Relaxed structures from a DFT study of SiF2CH3 adsorbed on Si-terminated MnP-type RhSi(011) (axes b < a < c)

They can include metastable forms and reference structures, such as a clean host or a free molecule. Learned potentials proposed many of the starting structures, and made any amorphous part.

A slab (CF2H3Rh48Si49), relaxed in rev-vdW-DF2 with the first 48 atoms held:
103
Lattice="13.2151 0 0 -5.5688 11.9845 0 0 0 25" pbc="T T F"
Si 12.645 1.027 6
Si 5.431 1.414 6
Si 7.949 4.023 6
Si 0.735 4.41 6
Si 3.253 7.019 6
Si 9.255 7.406 6
Si -1.443 10.016 6
Si 4.559 10.403 6
Rh 10.353 0.718 6.726
Rh 1.421 2.201 6.726
Rh 5.657 3.714 6.726
Rh 9.94 5.197 6.726
Rh 0.961 6.71 6.726
Rh 5.244 8.194 6.726
Rh -3.735 9.707 6.726
Rh 0.548 11.19 6.726
Rh 3.475 0.243 6.992
Rh 7.711 1.756 6.992
Rh -1.221 3.239 6.992
Rh 3.015 4.752 6.992
Rh 7.298 6.235 6.992
Rh -1.681 7.748 6.992
Rh 2.602 9.231 6.992
Rh 6.838 10.744 6.992
Si 3.701 2.543 7.718
Si 9.702 2.93 7.718
Si -0.995 5.539 7.718
Si 5.006 5.926 7.718
Si 7.524 8.535 7.718
Si 0.31 8.922 7.718
Si 2.828 11.531 7.718
Si -4.386 11.918 7.718
Si 0.161 2.173 8.795
Si 6.162 2.559 8.795
Si 8.68 5.169 8.795
Si 1.466 5.556 8.795
Si 3.984 8.165 8.795
Si -3.23 8.552 8.795
Si -0.712 11.161 8.795
Si 5.289 11.548 8.795
Rh 6.848 0.35 9.521
Rh 11.084 1.863 9.521
Rh 2.152 3.346 9.521
Rh 6.388 4.859 9.521
Rh -2.544 6.343 9.521
Rh 1.692 7.856 9.521
Rh 5.975 9.339 9.521
Rh -3.004 10.852 9.521
Rh 4.222 1.396 9.735
Rh 8.442 2.921 9.734
Rh -0.474 4.387 9.723
Rh 3.746 5.915 9.732
Rh 8.048 7.391 9.736
Rh 3.35 10.381 9.73
Rh 7.571 11.908 9.734
Rh -0.954 8.899 9.778
Si 9.125 0.708 10.486
Si 1.933 1.084 10.487
Si 4.426 3.705 10.484
Si 10.457 4.076 10.466
Si -0.264 6.687 10.466
Si 5.755 7.074 10.48
Si 8.257 9.696 10.477
Si 1.069 10.075 10.475
Si 5.622 0.476 11.667
Si 11.711 0.79 11.664
Si 0.919 3.471 11.66
Si 7.002 3.792 11.662
Si 9.451 6.439 11.652
Si 2.324 6.794 11.655
Si 4.75 9.458 11.658
Si -2.379 9.812 11.656
Rh 3.325 0.179 12.282
Rh 7.716 1.584 12.272
Rh -1.379 3.154 12.254
Rh 3.007 4.59 12.265
Rh 7.147 6.164 12.267
Rh 2.457 9.163 12.269
Rh 6.849 10.564 12.26
Rh -1.756 7.601 12.436
Rh 0.722 1.175 12.505
Rh 5.011 2.651 12.507
Rh 9.237 4.152 12.463
Rh 0.29 5.653 12.485
Rh 4.545 7.162 12.501
Rh 8.846 8.64 12.52
Rh -0.149 10.151 12.482
Rh 4.151 11.63 12.504
Si 2.71 2.358 13.046
Si 5.244 4.952 13.047
Si 0.585 7.944 13.026
Si 6.536 8.338 13.032
Si -4.151 10.958 13.043
Si 1.842 11.337 13.039
Si 9.948 1.948 13.055
Si -1.982 5.275 13.123
Si -2.217 7.585 14.694
F -2.246 5.802 14.96
H 8.609 7.649 15.363
F -0.931 7.929 15.624
C -3.665 8.047 15.769
H -3.752 9.139 15.852
H -3.499 7.628 16.775

A slab (CF2H3Rh48Si49), relaxed in rev-vdW-DF2 with the first 48 atoms held:
103
Lattice="13.2151 0 0 -5.5688 11.9845 0 0 0 25" pbc="T T F"
Si 12.645 1.027 6
Si 5.431 1.414 6
Si 7.949 4.023 6
Si 0.735 4.41 6
Si 3.253 7.019 6
Si 9.255 7.406 6
Si -1.443 10.016 6
Si 4.559 10.403 6
Rh 10.353 0.718 6.726
Rh 1.421 2.201 6.726
Rh 5.657 3.714 6.726
Rh 9.94 5.197 6.726
Rh 0.961 6.71 6.726
Rh 5.244 8.194 6.726
Rh -3.735 9.707 6.726
Rh 0.548 11.19 6.726
Rh 3.475 0.243 6.992
Rh 7.711 1.756 6.992
Rh -1.221 3.239 6.992
Rh 3.015 4.752 6.992
Rh 7.298 6.235 6.992
Rh -1.681 7.748 6.992
Rh 2.602 9.231 6.992
Rh 6.838 10.744 6.992
Si 3.701 2.543 7.718
Si 9.702 2.93 7.718
Si -0.995 5.539 7.718
Si 5.006 5.926 7.718
Si 7.524 8.535 7.718
Si 0.31 8.922 7.718
Si 2.828 11.531 7.718
Si -4.386 11.918 7.718
Si 0.161 2.173 8.795
Si 6.162 2.559 8.795
Si 8.68 5.169 8.795
Si 1.466 5.556 8.795
Si 3.984 8.165 8.795
Si -3.23 8.552 8.795
Si -0.712 11.161 8.795
Si 5.289 11.548 8.795
Rh 6.848 0.35 9.521
Rh 11.084 1.863 9.521
Rh 2.152 3.346 9.521
Rh 6.388 4.859 9.521
Rh -2.544 6.343 9.521
Rh 1.692 7.856 9.521
Rh 5.975 9.339 9.521
Rh -3.004 10.852 9.521
Rh 4.224 1.397 9.735
Rh 8.444 2.924 9.736
Rh -0.475 4.394 9.736
Rh 3.742 5.912 9.725
Rh -0.949 8.911 9.736
Rh 3.349 10.384 9.733
Rh 7.566 11.907 9.73
Rh 8.036 7.38 9.779
Si 9.126 0.709 10.479
Si 1.929 1.084 10.486
Si 4.421 3.71 10.471
Si 10.445 4.086 10.483
Si -0.268 6.704 10.489
Si 5.738 7.073 10.463
Si 8.251 9.71 10.473
Si 1.059 10.069 10.485
Si 6.989 3.788 11.642
Si 5.621 0.458 11.662
Si 11.708 0.804 11.659
Si 0.913 3.464 11.664
Si 9.47 6.471 11.652
Si 2.325 6.791 11.661
Si 4.748 9.463 11.657
Si -2.371 9.792 11.667
Rh 3.318 0.175 12.272
Rh 7.715 1.587 12.256
Rh -1.389 3.173 12.264
Rh 3.005 4.574 12.262
Rh -1.674 7.585 12.287
Rh 2.462 9.155 12.268
Rh 6.839 10.583 12.268
Rh 7.199 6.09 12.428
Rh 0.715 1.174 12.504
Rh 5.007 2.639 12.469
Rh 9.245 4.179 12.532
Rh 0.326 5.644 12.506
Rh 4.571 7.136 12.487
Rh 8.833 8.635 12.48
Rh -0.142 10.157 12.509
Rh 4.145 11.635 12.501
Si 9.941 1.951 13.04
Si 0.562 7.946 13.047
Si 6.525 8.364 13.017
Si -4.145 10.942 13.036
Si 1.848 11.338 13.046
Si 2.707 2.351 13.054
Si 5.182 4.923 13.13
Si -1.962 5.348 13.056
Si 7.475 5.506 14.643
F 5.811 4.931 14.983
F 8.206 4.167 15.202
H 8.751 7.231 15.845
H 7.006 7.565 15.939
C 7.761 6.767 15.982
H 7.727 6.287 16.972

A slab (CF2H3Rh48Si49), relaxed in rev-vdW-DF2 with the first 48 atoms held:
103
Lattice="13.2151 0 0 -5.5688 11.9845 0 0 0 25" pbc="T T F"
Si 12.645 1.027 6
Si 5.431 1.414 6
Si 7.949 4.023 6
Si 0.735 4.41 6
Si 3.253 7.019 6
Si 9.255 7.406 6
Si -1.443 10.016 6
Si 4.559 10.403 6
Rh 10.353 0.718 6.726
Rh 1.421 2.201 6.726
Rh 5.657 3.714 6.726
Rh 9.94 5.197 6.726
Rh 0.961 6.71 6.726
Rh 5.244 8.194 6.726
Rh -3.735 9.707 6.726
Rh 0.548 11.19 6.726
Rh 3.475 0.243 6.992
Rh 7.711 1.756 6.992
Rh -1.221 3.239 6.992
Rh 3.015 4.752 6.992
Rh 7.298 6.235 6.992
Rh -1.681 7.748 6.992
Rh 2.602 9.231 6.992
Rh 6.838 10.744 6.992
Si 3.701 2.543 7.718
Si 9.702 2.93 7.718
Si -0.995 5.539 7.718
Si 5.006 5.926 7.718
Si 7.524 8.535 7.718
Si 0.31 8.922 7.718
Si 2.828 11.531 7.718
Si -4.386 11.918 7.718
Si 0.161 2.173 8.795
Si 6.162 2.559 8.795
Si 8.68 5.169 8.795
Si 1.466 5.556 8.795
Si 3.984 8.165 8.795
Si -3.23 8.552 8.795
Si -0.712 11.161 8.795
Si 5.289 11.548 8.795
Rh 6.848 0.35 9.521
Rh 11.084 1.863 9.521
Rh 2.152 3.346 9.521
Rh 6.388 4.859 9.521
Rh -2.544 6.343 9.521
Rh 1.692 7.856 9.521
Rh 5.975 9.339 9.521
Rh -3.004 10.852 9.521
Rh 4.221 1.397 9.734
Rh 8.439 2.916 9.724
Rh 3.747 5.916 9.732
Rh 8.045 7.388 9.732
Rh -0.953 8.91 9.731
Rh 3.352 10.386 9.737
Rh 7.573 11.911 9.735
Rh -0.486 4.382 9.775
Si 9.124 0.711 10.467
Si 1.928 1.086 10.485
Si 4.432 3.707 10.487
Si 10.434 4.082 10.469
Si -0.268 6.71 10.48
Si 5.754 7.075 10.485
Si 8.252 9.697 10.482
Si 1.056 10.071 10.484
Si 11.717 0.8 11.649
Si 5.608 0.47 11.663
Si 0.943 3.474 11.653
Si 7.022 3.803 11.659
Si 9.447 6.47 11.654
Si 2.324 6.798 11.663
Si 4.753 9.452 11.664
Si -2.378 9.794 11.659
Rh 7.703 1.585 12.246
Rh 3.311 0.178 12.269
Rh 3.029 4.591 12.267
Rh 7.156 6.164 12.267
Rh -1.676 7.59 12.275
Rh 2.448 9.164 12.27
Rh 6.844 10.576 12.268
Rh 0.728 1.178 12.537
Rh 5.025 2.651 12.509
Rh -1.31 3.116 12.473
Rh 9.272 4.159 12.499
Rh 0.32 5.645 12.487
Rh 4.552 7.163 12.508
Rh 8.843 8.638 12.504
Rh -0.154 10.165 12.505
Rh 4.14 11.631 12.485
Si 9.906 1.937 13.021
Si 2.733 2.358 13.049
Si 5.256 4.953 13.048
Si -1.987 5.38 13.04
Si 0.555 7.95 13.042
Si 6.544 8.341 13.05
Si -4.142 10.938 13.04
Si 1.838 11.34 13.042
Si -0.716 2.879 14.751
F 0.727 3.53 15.13
H 0.054 0.6 15.399
H 11.498 0.697 15.424
F -1.732 3.848 15.591
C 12.421 1.248 15.661
H 12.45 1.449 16.744

A slab (CF2H3Rh48Si49), relaxed in rev-vdW-DF2 with the first 48 atoms held:
103
Lattice="13.2151 0 0 -5.5688 11.9845 0 0 0 25" pbc="T T F"
Si 12.645 1.027 6
Si 5.431 1.414 6
Si 7.949 4.023 6
Si 0.735 4.41 6
Si 3.253 7.019 6
Si 9.255 7.406 6
Si -1.443 10.016 6
Si 4.559 10.403 6
Rh 10.353 0.718 6.726
Rh 1.421 2.201 6.726
Rh 5.657 3.714 6.726
Rh 9.94 5.197 6.726
Rh 0.961 6.71 6.726
Rh 5.244 8.194 6.726
Rh -3.735 9.707 6.726
Rh 0.548 11.19 6.726
Rh 3.475 0.243 6.992
Rh 7.711 1.756 6.992
Rh -1.221 3.239 6.992
Rh 3.015 4.752 6.992
Rh 7.298 6.235 6.992
Rh -1.681 7.748 6.992
Rh 2.602 9.231 6.992
Rh 6.838 10.744 6.992
Si 3.701 2.543 7.718
Si 9.702 2.93 7.718
Si -0.995 5.539 7.718
Si 5.006 5.926 7.718
Si 7.524 8.535 7.718
Si 0.31 8.922 7.718
Si 2.828 11.531 7.718
Si -4.386 11.918 7.718
Si 0.161 2.173 8.795
Si 6.162 2.559 8.795
Si 8.68 5.169 8.795
Si 1.466 5.556 8.795
Si 3.984 8.165 8.795
Si -3.23 8.552 8.795
Si -0.712 11.161 8.795
Si 5.289 11.548 8.795
Rh 6.848 0.35 9.521
Rh 11.084 1.863 9.521
Rh 2.152 3.346 9.521
Rh 6.388 4.859 9.521
Rh -2.544 6.343 9.521
Rh 1.692 7.856 9.521
Rh 5.975 9.339 9.521
Rh -3.004 10.852 9.521
Rh 4.224 1.397 9.736
Rh 8.444 2.921 9.731
Rh -0.477 4.394 9.736
Rh 3.744 5.912 9.724
Rh -0.948 8.912 9.735
Rh 3.35 10.384 9.732
Rh 7.567 11.906 9.729
Rh 8.033 7.376 9.781
Si 9.127 0.709 10.479
Si 1.929 1.083 10.484
Si 4.429 3.706 10.468
Si 10.44 4.084 10.494
Si -0.266 6.704 10.486
Si 5.738 7.076 10.471
Si 8.252 9.707 10.475
Si 1.059 10.071 10.486
Si 7.023 3.801 11.645
Si 5.626 0.464 11.663
Si 11.71 0.805 11.657
Si 0.913 3.464 11.66
Si 9.462 6.472 11.659
Si 2.329 6.8 11.657
Si 4.753 9.466 11.656
Si -2.369 9.793 11.664
Rh 3.006 4.579 12.246
Rh 3.323 0.177 12.27
Rh 7.722 1.59 12.256
Rh -1.383 3.171 12.268
Rh -1.668 7.585 12.278
Rh 2.462 9.161 12.268
Rh 6.844 10.585 12.271
Rh 0.72 1.175 12.505
Rh 5.015 2.645 12.485
Rh 9.255 4.182 12.547
Rh 0.334 5.647 12.504
Rh 7.206 6.106 12.497
Rh 4.575 7.153 12.499
Rh 8.841 8.643 12.483
Rh -0.141 10.162 12.51
Rh 4.149 11.635 12.502
Si 9.949 1.949 13.046
Si 2.712 2.352 13.043
Si 5.204 4.932 13.028
Si -1.948 5.348 13.045
Si 0.563 7.95 13.046
Si 6.533 8.375 13.038
Si -4.139 10.947 13.038
Si 1.851 11.341 13.048
Si 7.69 5.685 14.767
F 8.218 4.182 15.13
H 9.758 7.026 15.16
F 6.278 5.705 15.596
C 8.811 6.857 15.692
H 8.316 7.832 15.815
H 9.025 6.442 16.69
